Relaxed structures from a DFT study of the fcc Cu(111) / Ti-terminated C49 TiSi2(010) junction

They can include metastable forms and reference structures, such as a clean host or a free molecule. Learned potentials proposed many of the starting structures, and made any amorphous part.

The stack (Cu77Si42Ti28), relaxed in r2SCAN under constraints:
147
Lattice="5.0358 0 0 -2.6119 17.5341 0 0 0 33" pbc="T T F"
Cu 0.025 1.492 6.5
Cu 2.543 1.492 6.5
Cu 1.273 3.683 6.5
Cu 3.79 3.683 6.5
Cu 0.002 5.875 6.5
Cu 2.52 5.875 6.5
Cu 1.249 8.067 6.5
Cu 3.767 8.067 6.5
Cu -0.022 10.259 6.5
Cu 2.496 10.259 6.5
Cu -1.292 12.45 6.5
Cu 1.226 12.45 6.5
Cu -0.045 14.642 6.5
Cu 2.473 14.642 6.5
Cu -1.316 16.834 6.5
Cu 1.202 16.834 6.5
Cu 1.282 0.755 8.567
Cu 3.8 0.755 8.567
Cu 0.011 2.947 8.567
Cu 2.529 2.947 8.567
Cu 1.258 5.138 8.567
Cu 3.776 5.138 8.567
Cu -0.013 7.33 8.567
Cu 2.505 7.33 8.567
Cu -1.283 9.522 8.567
Cu 1.235 9.522 8.567
Cu -0.036 11.714 8.567
Cu 2.482 11.714 8.567
Cu -1.307 13.906 8.567
Cu 1.211 13.906 8.567
Cu -0.06 16.097 8.567
Cu 2.458 16.097 8.567
Cu 0.03 -0.002 10.592
Cu 2.533 0.024 10.622
Cu 1.288 2.231 10.618
Cu 3.784 2.215 10.582
Cu 0.006 4.411 10.617
Cu 2.517 4.421 10.616
Cu 3.792 6.604 10.612
Cu -1.279 10.952 10.64
Cu 1.227 10.952 10.644
Cu -0.048 13.151 10.617
Cu 2.467 13.152 10.612
Cu -1.304 15.35 10.626
Cu 1.204 15.348 10.613
Cu 1.273 6.609 10.654
Cu 0.005 8.785 10.668
Cu 2.515 8.776 10.655
Cu 0.018 1.465 12.556
Cu 3.759 3.654 12.634
Cu 1.165 16.819 12.64
Cu 2.542 1.474 12.713
Cu 1.248 3.708 12.711
Cu 0.03 5.88 12.68
Cu 2.593 5.893 12.683
Cu 3.787 8.05 12.714
Cu 2.48 10.216 12.715
Cu -1.35 12.389 12.676
Cu 1.201 12.374 12.677
Cu -0.007 14.555 12.694
Cu 2.472 14.599 12.665
Cu -1.346 16.775 12.713
Cu 1.298 8.06 12.822
Cu -0.06 10.216 12.852
Cu 4.962 0.21 14.635
Cu -0.1 2.734 14.604
Cu 2.432 2.915 14.748
Cu 1.432 5.379 14.704
Cu -0.077 7.308 14.729
Cu -0.146 12.835 14.711
Cu 2.371 13.193 14.729
Cu -1.166 15.183 14.723
Cu 1.325 15.522 14.734
Cu 2.462 0.045 14.762
Cu 3.924 4.953 14.751
Cu 3.495 9.363 14.828
Cu 1.355 10.865 14.782
Si 1.081 1.5 16.3
Ti 0.835 9.031 16.595
Ti -1.709 11.514 16.609
Ti 3.574 1.519 16.723
Ti 0.926 3.982 16.748
Ti 3.328 6.564 16.65
Ti 0.783 14.065 16.762
Ti -1.715 16.561 16.784
Si 0.833 6.519 16.876
Si -1.731 14.031 16.869
Si 0.8 11.542 17.01
Si 3.45 4.025 17.097
Si 3.352 9.034 17.132
Si 0.819 16.569 17.11
Si 2.097 0.385 18.621
Si -0.233 2.71 18.645
Si 2.148 5.324 18.662
Si -0.36 7.766 18.651
Si 2.062 10.292 18.671
Si -0.502 12.796 18.653
Si 2.1 15.25 18.705
Ti -0.441 10.285 19.342
Ti 4.645 0.238 19.386
Ti 2.243 2.822 19.394
Ti -0.361 5.271 19.353
Ti 2.138 7.796 19.359
Ti 2.044 12.768 19.363
Ti -0.428 15.327 19.365
Si 0.915 1.528 21.347
Si 3.432 1.522 21.333
Si 0.908 4.028 21.328
Si 3.404 6.53 21.323
Si 0.856 9.036 21.323
Si -1.69 11.543 21.324
Si -1.699 14.044 21.35
Si 0.815 14.049 21.327
Si -1.697 16.556 21.328
Si 3.43 4.031 21.362
Si 0.885 6.532 21.355
Si 3.376 9.035 21.359
Si 0.826 11.54 21.356
Si 0.816 16.554 21.359
Ti 2.17 0.268 23.342
Ti -0.362 2.773 23.342
Ti 2.143 5.278 23.342
Ti -0.388 7.783 23.342
Ti 2.116 10.288 23.342
Ti -0.415 12.793 23.342
Ti 2.089 15.298 23.342
Si 4.688 0.268 23.945
Si 2.156 2.773 23.945
Si -0.375 5.278 23.945
Si 2.129 7.783 23.945
Si -0.402 10.288 23.945
Si 2.103 12.793 23.945
Si -0.429 15.298 23.945
Si 3.422 1.521 25.524
Si 0.891 4.026 25.524
Si 3.395 6.531 25.524
Si 0.864 9.036 25.524
Si -1.668 11.54 25.524
Si 0.837 14.045 25.524
Si -1.694 16.55 25.524
Ti 0.904 1.521 26.126
Ti 3.409 4.026 26.126
Ti 0.877 6.531 26.126
Ti 3.382 9.036 26.126
Ti 0.85 11.54 26.126
Ti -1.681 14.045 26.126
Ti 0.823 16.55 26.126

The stack (Cu80Si42Ti28, net moment 9.3 μB), relaxed in r2SCAN under constraints:
150
Lattice="5.0358 0 0 -2.6119 17.5341 0 0 0 33" pbc="T T F"
Cu 0.025 1.492 6.5
Cu 2.543 1.492 6.5
Cu 1.273 3.683 6.5
Cu 3.79 3.683 6.5
Cu 0.002 5.875 6.5
Cu 2.52 5.875 6.5
Cu 1.249 8.067 6.5
Cu 3.767 8.067 6.5
Cu -0.022 10.259 6.5
Cu 2.496 10.259 6.5
Cu -1.292 12.45 6.5
Cu 1.226 12.45 6.5
Cu -0.045 14.642 6.5
Cu 2.473 14.642 6.5
Cu -1.316 16.834 6.5
Cu 1.202 16.834 6.5
Cu 1.282 0.755 8.567
Cu 3.8 0.755 8.567
Cu 0.011 2.947 8.567
Cu 2.529 2.947 8.567
Cu 1.258 5.138 8.567
Cu 3.776 5.138 8.567
Cu -0.013 7.33 8.567
Cu 2.505 7.33 8.567
Cu -1.283 9.522 8.567
Cu 1.235 9.522 8.567
Cu -0.036 11.714 8.567
Cu 2.482 11.714 8.567
Cu -1.307 13.906 8.567
Cu 1.211 13.906 8.567
Cu -0.06 16.097 8.567
Cu 2.458 16.097 8.567
Cu 0.032 0.026 10.63
Cu 2.54 0.029 10.633
Cu 1.275 2.218 10.645
Cu 3.793 2.21 10.641
Cu 0.005 4.398 10.639
Cu 2.523 4.4 10.639
Cu 1.253 6.577 10.616
Cu 3.77 6.6 10.631
Cu -0.025 8.781 10.624
Cu 2.504 8.781 10.62
Cu -1.29 10.999 10.617
Cu 1.228 10.955 10.591
Cu -0.05 13.172 10.622
Cu 2.483 13.17 10.617
Cu -1.314 15.386 10.62
Cu 1.204 15.351 10.603
Cu 1.24 8.021 12.641
Cu 1.217 12.374 12.602
Cu 1.19 16.785 12.636
Cu 0.02 1.477 12.716
Cu 2.527 1.483 12.721
Cu 1.264 3.67 12.73
Cu 3.78 3.67 12.723
Cu -0.027 5.868 12.697
Cu 2.53 5.872 12.701
Cu 3.754 8.083 12.74
Cu -0.068 10.258 12.657
Cu 2.52 10.257 12.656
Cu -0.084 14.636 12.661
Cu 2.484 14.63 12.657
Cu -1.304 12.47 12.767
Cu -1.328 16.839 12.754
Cu 1.229 9.546 14.528
Cu 1.199 13.799 14.519
Cu 3.795 0.632 14.675
Cu 1.252 5.19 14.696
Cu 0.004 2.913 14.812
Cu 2.526 2.918 14.831
Cu -0.009 7.37 14.768
Cu 2.49 7.37 14.78
Cu -0.024 11.673 14.791
Cu 2.452 11.676 14.788
Cu -0.063 15.988 14.772
Cu 2.439 15.987 14.759
Cu 1.276 0.743 14.911
Cu 3.774 5.101 14.875
Cu -1.288 9.512 15.136
Cu -1.319 13.846 15.142
Si 1.241 6.64 16.84
Si 1.179 16.7 16.816
Ti 1.239 9.143 16.947
Ti 1.176 14.198 16.942
Ti 3.782 1.68 16.963
Ti 1.245 4.118 16.971
Ti 3.762 6.694 16.996
Ti -1.309 11.667 17.041
Ti -1.343 16.637 17.004
Si 1.209 11.67 17.081
Si 1.261 1.624 17.332
Si 3.766 4.172 17.308
Si -1.286 9.17 17.523
Si -1.335 14.163 17.527
Si 2.601 0.333 18.884
Si 2.434 5.461 18.883
Si 0.077 7.841 18.933
Si 2.334 15.495 18.931
Si -0.008 2.901 18.987
Si 2.412 10.471 18.979
Si 0.005 12.863 18.98
Ti 2.512 2.897 19.637
Ti 0.049 0.417 19.66
Ti -0.054 5.385 19.657
Ti 2.538 7.939 19.671
Ti -0.07 10.38 19.669
Ti 2.485 12.954 19.67
Ti -0.124 15.391 19.674
Si 1.268 1.645 21.638
Si 3.78 1.646 21.608
Si 1.246 4.152 21.607
Si 3.758 4.152 21.636
Si 1.238 6.653 21.635
Si 3.755 6.652 21.617
Si 1.224 9.156 21.62
Si -1.311 11.665 21.625
Si 1.207 11.666 21.648
Si 1.189 14.175 21.621
Si -1.34 16.679 21.619
Si 1.177 16.678 21.636
Si -1.293 9.158 21.654
Si -1.329 14.173 21.655
Ti 2.526 0.393 23.634
Ti -0.006 2.898 23.634
Ti 2.499 5.403 23.634
Ti -0.032 7.908 23.634
Ti 2.472 10.412 23.634
Ti -0.059 12.917 23.634
Ti 2.445 15.422 23.634
Si 0.008 0.393 24.236
Si 2.512 2.898 24.236
Si -0.019 5.403 24.236
Si 2.485 7.908 24.236
Si -0.046 10.412 24.236
Si 2.459 12.917 24.236
Si -0.073 15.422 24.236
Si 3.778 1.645 25.815
Si 1.247 4.15 25.815
Si 3.751 6.655 25.815
Si 1.22 9.16 25.815
Si -1.312 11.665 25.815
Si 1.193 14.17 25.815
Si -1.338 16.675 25.815
Ti 1.26 1.645 26.417
Ti 3.765 4.15 26.417
Ti 1.233 6.655 26.417
Ti -1.298 9.16 26.417
Ti 1.206 11.665 26.417
Ti -1.325 14.17 26.417
Ti 1.18 16.675 26.417

The stack (Cu80Si42Ti28, net moment 9.3 μB), relaxed in r2SCAN under constraints:
150
Lattice="5.0358 0 0 -2.6119 17.5341 0 0 0 33" pbc="T T F"
Cu 0.025 1.492 6.5
Cu 2.543 1.492 6.5
Cu 1.273 3.683 6.5
Cu 3.79 3.683 6.5
Cu 0.002 5.875 6.5
Cu 2.52 5.875 6.5
Cu 1.249 8.067 6.5
Cu 3.767 8.067 6.5
Cu -0.022 10.259 6.5
Cu 2.496 10.259 6.5
Cu -1.292 12.45 6.5
Cu 1.226 12.45 6.5
Cu -0.045 14.642 6.5
Cu 2.473 14.642 6.5
Cu -1.316 16.834 6.5
Cu 1.202 16.834 6.5
Cu 1.282 0.755 8.567
Cu 3.8 0.755 8.567
Cu 0.011 2.947 8.567
Cu 2.529 2.947 8.567
Cu 1.258 5.138 8.567
Cu 3.776 5.138 8.567
Cu -0.013 7.33 8.567
Cu 2.505 7.33 8.567
Cu -1.283 9.522 8.567
Cu 1.235 9.522 8.567
Cu -0.036 11.714 8.567
Cu 2.482 11.714 8.567
Cu -1.307 13.906 8.567
Cu 1.211 13.906 8.567
Cu -0.06 16.097 8.567
Cu 2.458 16.097 8.567
Cu 0.027 0.021 10.643
Cu 2.548 0.021 10.641
Cu 1.276 2.203 10.626
Cu 3.793 2.213 10.642
Cu -0.008 4.398 10.615
Cu 2.535 4.395 10.614
Cu 1.252 6.586 10.613
Cu 3.769 6.599 10.622
Cu -0.037 8.783 10.607
Cu 2.516 8.781 10.61
Cu -1.29 10.987 10.617
Cu 1.228 10.976 10.616
Cu -0.053 13.176 10.618
Cu 2.485 13.174 10.62
Cu -1.312 15.368 10.629
Cu 1.204 15.368 10.635
Cu 1.26 3.699 12.64
Cu 1.233 8.11 12.608
Cu 1.211 12.461 12.644
Cu 0.009 1.472 12.717
Cu 2.534 1.467 12.721
Cu -0.034 5.859 12.662
Cu 2.533 5.853 12.665
Cu -0.071 10.229 12.661
Cu 2.518 10.228 12.662
Cu -1.304 12.404 12.737
Cu -0.079 14.611 12.703
Cu 2.48 14.614 12.699
Cu -1.328 16.811 12.727
Cu 1.188 16.813 12.732
Cu 3.778 3.651 12.752
Cu 3.754 8.022 12.764
Cu 1.249 6.686 14.53
Cu 1.22 10.939 14.537
Cu 1.268 2.317 14.682
Cu 1.2 15.295 14.7
Cu 0.022 0.036 14.82
Cu 2.537 0.035 14.837
Cu 0.008 4.497 14.765
Cu 2.511 4.497 14.778
Cu -0.006 8.808 14.796
Cu 2.472 8.811 14.796
Cu -0.043 13.114 14.786
Cu 2.458 13.114 14.772
Cu 3.788 2.21 14.911
Cu -1.321 15.382 14.884
Cu 3.767 6.638 15.146
Cu -1.3 10.972 15.143
Si 1.265 3.781 16.819
Si 1.201 13.839 16.84
Ti 1.266 6.282 16.948
Ti 1.272 1.265 16.968
Ti 3.787 3.842 17.007
Ti -1.285 8.813 17.046
Ti 1.202 11.336 16.953
Ti -1.32 13.785 17.002
Ti 1.195 16.36 16.976
Si 1.233 8.81 17.086
Si 3.793 1.32 17.332
Si -1.326 16.307 17.316
Si 3.778 6.316 17.532
Si -1.31 11.309 17.53
Si 2.454 2.612 18.888
Si 0.108 4.984 18.936
Si 2.363 12.64 18.939
Si 0.008 15.018 18.889
Si 0.024 0.046 18.992
Si 2.438 7.617 18.986
Si 0.03 10.009 18.985
Ti 2.541 0.048 19.643
Ti -0.03 2.529 19.665
Ti 2.567 5.088 19.679
Ti -0.043 7.526 19.676
Ti 2.511 10.1 19.676
Ti -0.098 12.541 19.678
Ti 2.495 15.096 19.664
Si 1.273 1.299 21.614
Si 3.785 1.3 21.644
Si 1.264 3.801 21.642
Si 3.782 3.8 21.625
Si 1.252 6.304 21.628
Si -1.284 8.814 21.632
Si 1.216 11.323 21.628
Si -1.314 13.828 21.624
Si 1.203 13.826 21.642
Si -1.317 16.327 21.643
Si 1.195 16.328 21.614
Si 3.77 6.306 21.662
Si 1.234 8.813 21.655
Si -1.302 11.321 21.662
Ti 0.022 0.047 23.642
Ti 2.527 2.552 23.642
Ti -0.005 5.056 23.642
Ti 2.5 7.561 23.642
Ti -0.031 10.066 23.642
Ti 2.473 12.571 23.642
Ti -0.058 15.076 23.642
Si 2.54 0.047 24.244
Si 0.009 2.552 24.244
Si 2.513 5.056 24.244
Si -0.018 7.561 24.244
Si 2.486 10.066 24.244
Si -0.045 12.571 24.244
Si 2.46 15.076 24.244
Si 1.274 1.299 25.823
Si 3.779 3.804 25.823
Si 1.248 6.309 25.823
Si -1.284 8.814 25.823
Si 1.221 11.319 25.823
Si -1.311 13.823 25.823
Si 1.194 16.328 25.823
Ti 3.792 1.299 26.425
Ti 1.261 3.804 26.425
Ti 3.766 6.309 26.425
Ti 1.234 8.814 26.425
Ti -1.297 11.319 26.425
Ti 1.207 13.823 26.425
Ti -1.324 16.328 26.425

One of the parted halves (Cu80), relaxed in r2SCAN with the first 32 atoms held:
80
Lattice="5.0358 0 0 -2.6119 17.5341 0 0 0 33" pbc="T T F"
Cu 0.025 1.492 6.5
Cu 2.543 1.492 6.5
Cu 1.273 3.683 6.5
Cu 3.79 3.683 6.5
Cu 0.002 5.875 6.5
Cu 2.52 5.875 6.5
Cu 1.249 8.067 6.5
Cu 3.767 8.067 6.5
Cu -0.022 10.259 6.5
Cu 2.496 10.259 6.5
Cu -1.292 12.45 6.5
Cu 1.226 12.45 6.5
Cu -0.045 14.642 6.5
Cu 2.473 14.642 6.5
Cu -1.316 16.834 6.5
Cu 1.202 16.834 6.5
Cu 1.282 0.755 8.567
Cu 3.8 0.755 8.567
Cu 0.011 2.947 8.567
Cu 2.529 2.947 8.567
Cu 1.258 5.138 8.567
Cu 3.776 5.138 8.567
Cu -0.013 7.33 8.567
Cu 2.505 7.33 8.567
Cu -1.283 9.522 8.567
Cu 1.235 9.522 8.567
Cu -0.036 11.714 8.567
Cu 2.482 11.714 8.567
Cu -1.307 13.906 8.567
Cu 1.211 13.906 8.567
Cu -0.06 16.097 8.567
Cu 2.458 16.097 8.567
Cu 0.019 0.021 10.625
Cu 2.537 0.021 10.625
Cu 1.266 2.213 10.625
Cu 3.784 2.213 10.625
Cu -0.005 4.404 10.625
Cu 2.513 4.404 10.625
Cu 1.243 6.596 10.625
Cu 3.76 6.596 10.625
Cu -0.028 8.788 10.625
Cu 2.49 8.788 10.625
Cu -1.299 10.98 10.625
Cu 1.219 10.98 10.625
Cu -0.051 13.172 10.625
Cu 2.467 13.172 10.625
Cu -1.322 15.363 10.625
Cu 1.196 15.363 10.625
Cu 0.004 1.479 12.685
Cu 2.522 1.479 12.685
Cu 1.251 3.671 12.685
Cu 3.769 3.671 12.685
Cu -0.02 5.863 12.685
Cu 2.498 5.863 12.685
Cu 1.227 8.054 12.685
Cu 3.745 8.054 12.685
Cu -0.043 10.246 12.685
Cu 2.475 10.246 12.685
Cu -1.314 12.438 12.685
Cu 1.204 12.438 12.685
Cu -0.066 14.63 12.685
Cu 2.451 14.63 12.685
Cu -1.337 16.821 12.685
Cu 1.181 16.821 12.685
Cu 1.255 0.738 14.728
Cu 3.773 0.738 14.728
Cu -0.015 2.929 14.728
Cu 2.503 2.929 14.728
Cu 1.232 5.121 14.728
Cu 3.75 5.121 14.728
Cu -0.039 7.313 14.728
Cu 2.479 7.313 14.728
Cu -1.31 9.505 14.728
Cu 1.208 9.505 14.728
Cu -0.062 11.696 14.729
Cu 2.456 11.696 14.728
Cu -1.333 13.888 14.728
Cu 1.185 13.888 14.728
Cu -0.086 16.08 14.728
Cu 2.432 16.08 14.729

One of the parted halves (Si42Ti28), relaxed in r2SCAN with the first 28 atoms held:
70
Lattice="5.0358 0 0 -2.6119 17.5341 0 0 0 33" pbc="T T F"
Ti 2.526 0.393 23.634
Ti -0.006 2.898 23.634
Ti 2.499 5.403 23.634
Ti -0.032 7.908 23.634
Ti 2.472 10.412 23.634
Ti -0.059 12.917 23.634
Ti 2.445 15.422 23.634
Si 0.008 0.393 24.236
Si 2.512 2.898 24.236
Si -0.019 5.403 24.236
Si 2.485 7.908 24.236
Si -0.046 10.412 24.236
Si 2.459 12.917 24.236
Si -0.073 15.422 24.236
Si 3.778 1.645 25.815
Si 1.247 4.15 25.815
Si 3.751 6.655 25.815
Si 1.22 9.16 25.815
Si -1.312 11.665 25.815
Si 1.193 14.17 25.815
Si -1.338 16.675 25.815
Ti 1.26 1.645 26.417
Ti 3.765 4.15 26.417
Ti 1.233 6.655 26.417
Ti -1.298 9.16 26.417
Ti 1.206 11.665 26.417
Ti -1.325 14.17 26.417
Ti 1.18 16.675 26.417
Si 1.248 1.646 16.739
Si 1.233 6.654 16.746
Si 1.217 11.663 16.749
Ti 3.768 1.651 16.997
Ti 1.246 4.15 16.999
Ti 3.751 6.654 17
Ti 1.22 9.159 17.001
Ti -1.302 11.658 16.998
Ti 1.217 14.15 17.035
Ti -1.363 16.694 17.035
Si -1.309 14.161 17.342
Si 1.163 16.682 17.343
Si 3.763 4.152 17.421
Si -1.297 9.157 17.42
Si 2.428 0.474 18.876
Si 0.083 2.817 18.883
Si 2.409 5.49 18.883
Si 0.056 7.819 18.884
Si 2.384 10.491 18.885
Si 0.036 12.838 18.878
Si 2.445 15.422 18.99
Ti -0.073 15.423 19.636
Ti -0.051 0.372 19.666
Ti 2.561 2.944 19.66
Ti -0.069 5.356 19.657
Ti 2.534 7.953 19.658
Ti -0.094 10.367 19.659
Ti 2.516 12.938 19.666
Si 1.259 1.647 21.635
Si 3.774 1.649 21.616
Si 1.246 4.151 21.612
Si 3.763 4.152 21.648
Si 1.233 6.655 21.634
Si 3.751 6.655 21.612
Si -1.297 9.158 21.648
Si 1.22 9.159 21.612
Si -1.308 11.661 21.616
Si 1.207 11.663 21.635
Si -1.314 14.167 21.646
Si 1.197 14.168 21.613
Si -1.342 16.676 21.613
Si 1.169 16.678 21.646

One of the parted halves (Si42Ti28, net moment 7.4 μB), relaxed in r2SCAN with the first 28 atoms held:
70
Lattice="5.0358 0 0 -2.6119 17.5341 0 0 0 33" pbc="T T F"
Ti 2.526 0.393 23.634
Ti -0.006 2.898 23.634
Ti 2.499 5.403 23.634
Ti -0.032 7.908 23.634
Ti 2.472 10.412 23.634
Ti -0.059 12.917 23.634
Ti 2.445 15.422 23.634
Si 0.008 0.393 24.236
Si 2.512 2.898 24.236
Si -0.019 5.403 24.236
Si 2.485 7.908 24.236
Si -0.046 10.412 24.236
Si 2.459 12.917 24.236
Si -0.073 15.422 24.236
Si 3.778 1.645 25.815
Si 1.247 4.15 25.815
Si 3.751 6.655 25.815
Si 1.22 9.16 25.815
Si -1.312 11.665 25.815
Si 1.193 14.17 25.815
Si -1.338 16.675 25.815
Ti 1.26 1.645 26.417
Ti 3.765 4.15 26.417
Ti 1.233 6.655 26.417
Ti -1.298 9.16 26.417
Ti 1.206 11.665 26.417
Ti -1.325 14.17 26.417
Ti 1.18 16.675 26.417
Si 1.232 6.655 16.709
Si 1.251 1.651 16.767
Si 1.217 11.659 16.773
Ti 3.769 1.653 16.997
Ti 1.242 4.156 16.995
Ti 3.75 6.654 16.988
Ti 1.225 9.155 16.994
Ti -1.301 11.658 16.995
Ti 1.213 14.155 17.031
Ti -1.361 16.69 17.032
Si 3.759 4.155 17.414
Si -1.293 9.155 17.414
Si -1.314 14.158 17.356
Si 1.165 16.687 17.352
Si 2.434 0.475 18.881
Si 0.075 2.823 18.882
Si 2.402 5.497 18.871
Si 0.064 7.813 18.871
Si 2.392 10.487 18.882
Si 0.031 12.836 18.881
Si 2.443 15.424 18.992
Ti -0.075 15.423 19.637
Ti -0.046 0.374 19.665
Ti 2.552 2.945 19.656
Ti -0.071 5.358 19.659
Ti 2.538 7.953 19.659
Ti -0.085 10.366 19.656
Ti 2.511 12.937 19.663
Si 1.258 1.649 21.629
Si 3.773 1.651 21.612
Si 1.244 4.152 21.61
Si 3.761 4.153 21.642
Si 1.234 6.656 21.627
Si 3.751 6.655 21.611
Si -1.295 9.158 21.641
Si 1.222 9.158 21.609
Si -1.307 11.659 21.611
Si 1.208 11.661 21.628
Si -1.316 14.165 21.638
Si 1.196 14.167 21.609
Si -1.342 16.677 21.61
Si 1.168 16.679 21.639
